Relaxed crystal structures

CoFe2O4 (Fd-3m), relaxed in HSE06:
{"group": "Fd-3m", "origin": 2, "cell": {"a": 8.431}, "sites": [["Co", "8a", 0.125, 0.125, 0.125], ["Fe", "16d", 0.5, 0.5, 0.5], ["O", "32e", 0.26, 0.26, 0.26]]}

Co4Fe5Ga3O16 (Pm), relaxed in r2SCAN+U:
{"group": "Pm", "cell": {"a": 5.897, "b": 5.968, "c": 8.405, "beta": 90.17}, "sites": [["Co", "1a", 0, 0, 0], ["Ga", "1b", 0.0065, 0.5, 0.2579], ["Ga", "1b", 0.504, 0.5, 0.4998], ["Ga", "1a", 0.5106, 0, 0.7619], ["Co", "1a", 0.2548, 0, 0.3805], ["Co", "1a", 0.7549, 0, 0.3801], ["Co", "1b", 0.2559, 0.5, 0.8784], ["Fe", "1b", 0.7599, 0.5, 0.8801], ["Fe", "2c", 0.0089, 0.2491, 0.628], ["Fe", "2c", 0.5006, 0.2438, 0.1345], ["O", "1a", 0.2738, 0, 0.132], ["O", "1a", 0.7297, 0, 0.1345], ["O", "2c", 0.9985, 0.2687, 0.8641], ["O", "2c", 0.0043, 0.2474, 0.3888], ["O", "1b", 0.2674, 0.5, 0.131], ["O", "1b", 0.7467, 0.5, 0.1237], ["O", "1b", 0.2438, 0.5, 0.6265], ["O", "1b", 0.7625, 0.5, 0.6333], ["O", "2c", 0.5051, 0.2465, 0.3737], ["O", "2c", 0.5119, 0.259, 0.8874], ["O", "1a", 0.2459, 0, 0.635], ["O", "1a", 0.7696, 0, 0.6316]]}

Co3Fe6Ga3O16 (Pm), relaxed in r2SCAN+U:
{"group": "Pm", "cell": {"a": 5.902, "b": 5.973, "c": 8.423, "beta": 90.35}, "sites": [["Co", "1a", 0, 0, 0], ["Ga", "1b", 0.0068, 0.5, 0.258], ["Ga", "1b", 0.5055, 0.5, 0.498], ["Ga", "1a", 0.513, 0, 0.7595], ["Co", "1a", 0.2558, 0, 0.3793], ["Co", "1a", 0.7559, 0, 0.379], ["Fe", "1b", 0.2572, 0.5, 0.8781], ["Fe", "1b", 0.7615, 0.5, 0.8792], ["Fe", "2c", 0.0094, 0.2493, 0.6264], ["Fe", "2c", 0.5022, 0.2439, 0.1338], ["O", "1a", 0.2751, 0, 0.1313], ["O", "1a", 0.7307, 0, 0.134], ["O", "2c", 0.9981, 0.2666, 0.8628], ["O", "2c", 0.0049, 0.2472, 0.388], ["O", "1b", 0.2665, 0.5, 0.1317], ["O", "1b", 0.7476, 0.5, 0.1222], ["O", "1b", 0.2466, 0.5, 0.6242], ["O", "1b", 0.7637, 0.5, 0.6326], ["O", "2c", 0.5066, 0.2465, 0.3723], ["O", "2c", 0.5134, 0.2572, 0.8861], ["O", "1a", 0.2469, 0, 0.6335], ["O", "1a", 0.7708, 0, 0.6296]]}

CoFeGaO4 (Imma), relaxed in r2SCAN+U:
{"group": "Imma", "cell": {"a": 5.959, "b": 5.856, "c": 8.407}, "sites": [["Ga", "4e", 0, 0.25, 0.1179], ["Co", "4b", 0, 0, 0.5], ["Fe", "4d", 0.25, 0.25, 0.75], ["O", "8h", 0, 0.9886, 0.2479], ["O", "8i", 0.2547, 0.25, 0.9898]]}

ZnCo3Fe8O16 (Pm), relaxed in r2SCAN+U:
{"group": "Pm", "cell": {"a": 5.938, "b": 5.961, "c": 8.422, "beta": 90.22}, "sites": [["Zn", "1a", 0, 0, 0], ["Fe", "1b", 0.0072, 0.5, 0.2568], ["Fe", "1b", 0.506, 0.5, 0.4992], ["Fe", "1a", 0.5128, 0, 0.7584], ["Co", "1a", 0.2549, 0, 0.3779], ["Co", "1a", 0.7556, 0, 0.378], ["Co", "1b", 0.2575, 0.5, 0.878], ["Fe", "1b", 0.7642, 0.5, 0.8808], ["Fe", "2c", 0.0122, 0.249, 0.6267], ["Fe", "2c", 0.4997, 0.2454, 0.1317], ["O", "1a", 0.2742, 0, 0.13], ["O", "1a", 0.7318, 0, 0.1356], ["O", "2c", 0.9987, 0.2687, 0.8628], ["O", "2c", 0.0075, 0.2453, 0.3896], ["O", "1b", 0.2696, 0.5, 0.1285], ["O", "1b", 0.74, 0.5, 0.1221], ["O", "1b", 0.2431, 0.5, 0.6271], ["O", "1b", 0.7712, 0.5, 0.6324], ["O", "2c", 0.5035, 0.2448, 0.3699], ["O", "2c", 0.5121, 0.2622, 0.8884], ["O", "1a", 0.2448, 0, 0.632], ["O", "1a", 0.7724, 0, 0.6263]]}
